Relaxed crystal structures

Co2Ni3Sb (P63/m), relaxed in r2SCAN:
{"group": "P6_3/m", "cell": {"a": 11.727, "c": 4.078}, "sites": [["Ni", "6h", 0.1424, 0.395, 0.25], ["Ni", "6h", 0.3368, 0.3404, 0.25], ["Ni", "6h", 0.5305, 0.292, 0.25], ["Co", "6h", 0.4849, 0.0497, 0.25], ["Co", "6h", 0.3764, 0.5711, 0.25], ["Sb", "6h", 0.8121, 0.7129, 0.25]]}

Co2Ni3Te (P63/m), relaxed in r2SCAN:
{"group": "P6_3/m", "cell": {"a": 11.789, "c": 4.064}, "sites": [["Ni", "6h", 0.1445, 0.3952, 0.25], ["Ni", "6h", 0.3409, 0.3458, 0.25], ["Ni", "6h", 0.5305, 0.2908, 0.25], ["Co", "6h", 0.4826, 0.0499, 0.25], ["Co", "6h", 0.3784, 0.5737, 0.25], ["Te", "6h", 0.8144, 0.716, 0.25]]}

Co3Ni2Te (P63/m), relaxed in r2SCAN:
{"group": "P6_3/m", "cell": {"a": 11.801, "c": 4.064}, "sites": [["Ni", "6h", 0.1446, 0.3935, 0.25], ["Ni", "6h", 0.3401, 0.346, 0.25], ["Co", "6h", 0.5323, 0.2945, 0.25], ["Co", "6h", 0.4819, 0.0475, 0.25], ["Co", "6h", 0.3777, 0.5742, 0.25], ["Te", "6h", 0.8148, 0.7167, 0.25]]}
